Relaxed structures from a DFT study of HCl adsorbed on Co/Si-terminated CoSi2(110)

They can include metastable forms and reference structures, such as a clean host or a free molecule. Learned potentials proposed many of the starting structures, and made any amorphous part.

A slab (ClCo30HSi60), relaxed in rev-vdW-DF2 with the first 54 atoms held:
92
Lattice="11.3475 0 0 -3.7825 10.6985 0 0 0 25" pbc="T T F"
Co 0 0 6
Si 6.935 0.446 6
Si 9.456 1.337 6
Co 5.043 1.783 6
Si 0.63 2.229 6
Si 3.152 3.12 6
Co -1.261 3.566 6
Si 5.674 4.012 6
Si 8.195 4.904 6
Co 3.783 5.349 6
Si -0.63 5.795 6
Si 1.891 6.687 6
Co -2.522 7.132 6
Si 4.413 7.578 6
Si 6.935 8.47 6
Co 2.522 8.915 6
Si -1.891 9.361 6
Si 0.63 10.253 6
Si 1.261 0.446 7.891
Co 8.195 0.892 7.891
Si 3.783 1.337 7.891
Si 6.304 2.229 7.891
Co 1.891 2.675 7.891
Si 8.826 3.12 7.891
Si 0 4.012 7.891
Co 6.935 4.458 7.891
Si 2.522 4.904 7.891
Si 5.043 5.795 7.891
Co 0.63 6.241 7.891
Si 7.565 6.687 7.891
Si -1.261 7.578 7.891
Co 5.674 8.024 7.891
Si 1.261 8.47 7.891
Si 3.782 9.361 7.891
Co -0.63 9.807 7.891
Si 6.304 10.253 7.891
Co 0 0 9.783
Si 6.935 0.446 9.783
Si 9.456 1.337 9.783
Co 5.043 1.783 9.783
Si 0.63 2.229 9.783
Si 3.152 3.12 9.783
Co -1.261 3.566 9.783
Si 5.674 4.012 9.783
Si 8.195 4.904 9.783
Co 3.783 5.349 9.783
Si -0.63 5.795 9.783
Si 1.891 6.687 9.783
Co -2.522 7.132 9.783
Si 4.413 7.578 9.783
Si 6.935 8.47 9.783
Co 2.522 8.915 9.783
Si -1.891 9.361 9.783
Si 0.63 10.253 9.783
Co 8.182 0.895 11.634
Co 1.906 2.67 11.608
Co 0.63 6.239 11.623
Co -0.631 9.822 11.609
Si 1.254 0.451 11.699
Si 6.269 2.207 11.745
Si 8.845 3.115 11.699
Si 0.004 3.999 11.695
Co 6.931 4.441 11.66
Si 2.528 4.901 11.692
Si 5.036 5.788 11.686
Si 7.577 6.676 11.686
Si -1.261 7.589 11.688
Co 5.676 8.028 11.692
Si 1.259 8.474 11.691
Si 3.762 9.368 11.694
Si 6.308 10.275 11.692
Si 3.816 1.349 11.752
Si 6.979 0.444 13.549
Si 5.654 4.024 13.51
Si 8.242 4.909 13.519
Si -0.592 5.79 13.543
Si 1.854 6.678 13.547
Co -2.5 7.134 13.549
Si 4.325 7.554 13.487
Si 7.025 8.51 13.481
Si 0.551 10.202 13.55
Co 0.004 0.035 13.564
Si 9.429 1.321 13.552
Si 0.716 2.265 13.577
Si 3.074 3.107 13.56
Co -1.239 3.544 13.566
Co 3.773 5.333 13.563
Co 2.494 8.934 13.567
Si -1.843 9.393 13.577
Co 5.044 1.771 13.687
Cl 5.024 1.737 16.222
H 3.753 1.888 16.453

A slab (ClCo30HSi60), relaxed in rev-vdW-DF2 with the first 54 atoms held:
92
Lattice="11.3475 0 0 -3.7825 10.6985 0 0 0 25" pbc="T T F"
Co 0 0 6
Si 6.935 0.446 6
Si 9.456 1.337 6
Co 5.043 1.783 6
Si 0.63 2.229 6
Si 3.152 3.12 6
Co -1.261 3.566 6
Si 5.674 4.012 6
Si 8.195 4.904 6
Co 3.783 5.349 6
Si -0.63 5.795 6
Si 1.891 6.687 6
Co -2.522 7.132 6
Si 4.413 7.578 6
Si 6.935 8.47 6
Co 2.522 8.915 6
Si -1.891 9.361 6
Si 0.63 10.253 6
Si 1.261 0.446 7.891
Co 8.195 0.892 7.891
Si 3.783 1.337 7.891
Si 6.304 2.229 7.891
Co 1.891 2.675 7.891
Si 8.826 3.12 7.891
Si 0 4.012 7.891
Co 6.935 4.458 7.891
Si 2.522 4.904 7.891
Si 5.043 5.795 7.891
Co 0.63 6.241 7.891
Si 7.565 6.687 7.891
Si -1.261 7.578 7.891
Co 5.674 8.024 7.891
Si 1.261 8.47 7.891
Si 3.782 9.361 7.891
Co -0.63 9.807 7.891
Si 6.304 10.253 7.891
Co 0 0 9.783
Si 6.935 0.446 9.783
Si 9.456 1.337 9.783
Co 5.043 1.783 9.783
Si 0.63 2.229 9.783
Si 3.152 3.12 9.783
Co -1.261 3.566 9.783
Si 5.674 4.012 9.783
Si 8.195 4.904 9.783
Co 3.783 5.349 9.783
Si -0.63 5.795 9.783
Si 1.891 6.687 9.783
Co -2.522 7.132 9.783
Si 4.413 7.578 9.783
Si 6.935 8.47 9.783
Co 2.522 8.915 9.783
Si -1.891 9.361 9.783
Si 0.63 10.253 9.783
Co 1.891 2.673 11.623
Co 0.631 6.256 11.61
Co 5.66 8.028 11.635
Co -0.616 9.802 11.609
Si 1.265 0.433 11.695
Co 8.192 0.876 11.659
Si 3.788 1.335 11.692
Si 6.296 2.222 11.687
Si 8.838 3.11 11.686
Si 0 4.023 11.688
Co 6.936 4.461 11.692
Si 2.52 4.907 11.691
Si 5.023 5.802 11.694
Si 7.568 6.709 11.691
Si -1.267 7.583 11.699
Si 3.747 9.34 11.746
Si 6.323 10.249 11.699
Si 1.293 8.482 11.752
Si 6.918 0.461 13.512
Si 9.499 1.343 13.521
Si 0.669 2.225 13.543
Si 3.115 3.112 13.547
Co -1.239 3.567 13.549
Si 5.586 3.988 13.487
Si 8.285 4.943 13.48
Si 1.813 6.638 13.55
Si 4.454 7.576 13.549
Si 6.911 8.455 13.55
Co 5.034 1.767 13.563
Co 3.755 5.367 13.567
Si -0.581 5.826 13.577
Co -2.517 7.166 13.563
Si -1.81 9.398 13.576
Si 0.551 10.239 13.559
Co -3.762 10.679 13.566
Co 2.521 8.906 13.687
Cl 2.496 8.879 16.223
H 1.221 9.003 16.449

A slab (ClCo30HSi60), relaxed in rev-vdW-DF2 with the first 54 atoms held:
92
Lattice="11.3475 0 0 -3.7825 10.6985 0 0 0 25" pbc="T T F"
Co 0 0 6
Si 6.935 0.446 6
Si 9.456 1.337 6
Co 5.043 1.783 6
Si 0.63 2.229 6
Si 3.152 3.12 6
Co -1.261 3.566 6
Si 5.674 4.012 6
Si 8.195 4.904 6
Co 3.783 5.349 6
Si -0.63 5.795 6
Si 1.891 6.687 6
Co -2.522 7.132 6
Si 4.413 7.578 6
Si 6.935 8.47 6
Co 2.522 8.915 6
Si -1.891 9.361 6
Si 0.63 10.253 6
Si 1.261 0.446 7.891
Co 8.195 0.892 7.891
Si 3.783 1.337 7.891
Si 6.304 2.229 7.891
Co 1.891 2.675 7.891
Si 8.826 3.12 7.891
Si 0 4.012 7.891
Co 6.935 4.458 7.891
Si 2.522 4.904 7.891
Si 5.043 5.795 7.891
Co 0.63 6.241 7.891
Si 7.565 6.687 7.891
Si -1.261 7.578 7.891
Co 5.674 8.024 7.891
Si 1.261 8.47 7.891
Si 3.782 9.361 7.891
Co -0.63 9.807 7.891
Si 6.304 10.253 7.891
Co 0 0 9.783
Si 6.935 0.446 9.783
Si 9.456 1.337 9.783
Co 5.043 1.783 9.783
Si 0.63 2.229 9.783
Si 3.152 3.12 9.783
Co -1.261 3.566 9.783
Si 5.674 4.012 9.783
Si 8.195 4.904 9.783
Co 3.783 5.349 9.783
Si -0.63 5.795 9.783
Si 1.891 6.687 9.783
Co -2.522 7.132 9.783
Si 4.413 7.578 9.783
Si 6.935 8.47 9.783
Co 2.522 8.915 9.783
Si -1.891 9.361 9.783
Si 0.63 10.253 9.783
Co 8.198 0.891 11.608
Co 6.934 4.459 11.61
Co 5.673 8.023 11.61
Si 1.246 0.437 11.694
Si 3.8 1.337 11.691
Si 6.306 2.229 11.693
Co 1.892 2.673 11.693
Si 8.823 3.119 11.692
Si -0.015 4.007 11.692
Si 2.534 4.906 11.688
Si 5.043 5.796 11.695
Co 0.63 6.242 11.694
Si 7.565 6.687 11.695
Si -1.279 7.578 11.694
Si 1.273 8.479 11.691
Si 3.783 9.362 11.693
Co -0.631 9.807 11.676
Si 6.305 10.251 11.695
Si 0.546 2.197 13.489
Si 3.239 3.143 13.489
Si -0.72 5.771 13.487
Si 1.978 6.721 13.485
Si -1.945 9.344 13.507
Si 0.685 10.27 13.507
Si 7.005 0.471 13.561
Si 9.389 1.306 13.569
Co 5.072 1.785 13.563
Co 10.054 3.555 13.56
Si 5.737 4.035 13.563
Si 8.124 4.883 13.568
Co 3.798 5.354 13.568
Co 8.797 7.13 13.568
Si 4.476 7.602 13.566
Si 6.862 8.442 13.563
Co 2.545 8.931 13.562
Co 7.541 10.682 13.568
H 2.124 4.783 15.584
Cl 1.457 4.568 16.696

A slab (ClCo30HSi60), relaxed in rev-vdW-DF2 with the first 54 atoms held:
92
Lattice="11.3475 0 0 -3.7825 10.6985 0 0 0 25" pbc="T T F"
Co 0 0 6
Si 6.935 0.446 6
Si 9.456 1.337 6
Co 5.043 1.783 6
Si 0.63 2.229 6
Si 3.152 3.12 6
Co -1.261 3.566 6
Si 5.674 4.012 6
Si 8.195 4.904 6
Co 3.783 5.349 6
Si -0.63 5.795 6
Si 1.891 6.687 6
Co -2.522 7.132 6
Si 4.413 7.578 6
Si 6.935 8.47 6
Co 2.522 8.915 6
Si -1.891 9.361 6
Si 0.63 10.253 6
Si 1.261 0.446 7.891
Co 8.195 0.892 7.891
Si 3.783 1.337 7.891
Si 6.304 2.229 7.891
Co 1.891 2.675 7.891
Si 8.826 3.12 7.891
Si 0 4.012 7.891
Co 6.935 4.458 7.891
Si 2.522 4.904 7.891
Si 5.043 5.795 7.891
Co 0.63 6.241 7.891
Si 7.565 6.687 7.891
Si -1.261 7.578 7.891
Co 5.674 8.024 7.891
Si 1.261 8.47 7.891
Si 3.782 9.361 7.891
Co -0.63 9.807 7.891
Si 6.304 10.253 7.891
Co 0 0 9.783
Si 6.935 0.446 9.783
Si 9.456 1.337 9.783
Co 5.043 1.783 9.783
Si 0.63 2.229 9.783
Si 3.152 3.12 9.783
Co -1.261 3.566 9.783
Si 5.674 4.012 9.783
Si 8.195 4.904 9.783
Co 3.783 5.349 9.783
Si -0.63 5.795 9.783
Si 1.891 6.687 9.783
Co -2.522 7.132 9.783
Si 4.413 7.578 9.783
Si 6.935 8.47 9.783
Co 2.522 8.915 9.783
Si -1.891 9.361 9.783
Si 0.63 10.253 9.783
Co 8.18 0.896 11.608
Co 1.905 2.67 11.634
Co 6.935 4.442 11.609
Co 5.674 8.026 11.623
Si 1.242 0.451 11.699
Si 3.818 1.359 11.746
Si 8.832 3.115 11.7
Si -0.004 3.989 11.692
Si 2.542 4.896 11.694
Si 5.045 5.791 11.691
Co 0.628 6.237 11.692
Si 7.565 6.675 11.688
Si -1.273 7.589 11.686
Si 1.268 8.476 11.686
Si 3.777 9.364 11.692
Co -0.627 9.823 11.66
Si 6.3 10.266 11.695
Si 6.271 2.217 11.751
Si 3.108 3.122 13.55
Si 5.753 4.061 13.55
Si -0.721 5.754 13.481
Si 1.979 6.711 13.487
Co 8.804 7.131 13.549
Si 4.45 7.586 13.546
Si 6.896 8.475 13.543
Si -1.938 9.355 13.52
Si 0.648 10.239 13.511
Co 11.326 0.023 13.566
Si 7.012 0.459 13.559
Si 9.371 1.3 13.577
Si 0.659 2.246 13.552
Co 10.083 3.53 13.564
Si 8.147 4.872 13.578
Co 3.811 5.331 13.567
Co 2.531 8.931 13.563
Co 5.043 1.794 13.687
Cl 5.06 1.819 16.223
H 6.336 1.707 16.45

A slab (ClCo30HSi60), relaxed in rev-vdW-DF2 with the first 54 atoms held:
92
Lattice="11.3475 0 0 -3.7825 10.6985 0 0 0 25" pbc="T T F"
Co 0 0 6
Si 6.935 0.446 6
Si 9.456 1.337 6
Co 5.043 1.783 6
Si 0.63 2.229 6
Si 3.152 3.12 6
Co -1.261 3.566 6
Si 5.674 4.012 6
Si 8.195 4.904 6
Co 3.783 5.349 6
Si -0.63 5.795 6
Si 1.891 6.687 6
Co -2.522 7.132 6
Si 4.413 7.578 6
Si 6.935 8.47 6
Co 2.522 8.915 6
Si -1.891 9.361 6
Si 0.63 10.253 6
Si 1.261 0.446 7.891
Co 8.195 0.892 7.891
Si 3.783 1.337 7.891
Si 6.304 2.229 7.891
Co 1.891 2.675 7.891
Si 8.826 3.12 7.891
Si 0 4.012 7.891
Co 6.935 4.458 7.891
Si 2.522 4.904 7.891
Si 5.043 5.795 7.891
Co 0.63 6.241 7.891
Si 7.565 6.687 7.891
Si -1.261 7.578 7.891
Co 5.674 8.024 7.891
Si 1.261 8.47 7.891
Si 3.782 9.361 7.891
Co -0.63 9.807 7.891
Si 6.304 10.253 7.891
Co 0 0 9.783
Si 6.935 0.446 9.783
Si 9.456 1.337 9.783
Co 5.043 1.783 9.783
Si 0.63 2.229 9.783
Si 3.152 3.12 9.783
Co -1.261 3.566 9.783
Si 5.674 4.012 9.783
Si 8.195 4.904 9.783
Co 3.783 5.349 9.783
Si -0.63 5.795 9.783
Si 1.891 6.687 9.783
Co -2.522 7.132 9.783
Si 4.413 7.578 9.783
Si 6.935 8.47 9.783
Co 2.522 8.915 9.783
Si -1.891 9.361 9.783
Si 0.63 10.253 9.783
Co 1.891 2.674 11.61
Co 0.633 6.24 11.608
Co -0.631 9.808 11.61
Si 1.26 0.447 11.695
Co 8.195 0.893 11.694
Si 3.782 1.337 11.695
Si 6.286 2.228 11.694
Si 8.838 3.13 11.691
Si 0 4.013 11.693
Co 6.934 4.458 11.676
Si 2.523 4.901 11.695
Si 5.028 5.786 11.694
Si 7.582 6.686 11.691
Si -1.259 7.578 11.693
Co 5.674 8.022 11.694
Si 1.258 8.468 11.692
Si 3.767 9.357 11.692
Si 6.316 10.255 11.688
Si 6.847 0.421 13.488
Si 9.542 1.371 13.485
Si 5.62 3.995 13.507
Si 8.251 4.92 13.507
Si 4.328 7.546 13.488
Si 7.023 8.492 13.488
Co 0.015 0.005 13.568
Co 5.015 1.781 13.568
Si 0.694 2.253 13.566
Si 3.08 3.093 13.563
Co -1.238 3.581 13.562
Co 3.759 5.333 13.568
Si -0.56 5.82 13.561
Si 1.824 6.656 13.569
Co -2.493 7.134 13.562
Co 2.489 8.905 13.56
Si -1.829 9.385 13.563
Si 0.559 10.232 13.568
H 5.917 10.126 15.582
Cl 5.257 9.913 16.699
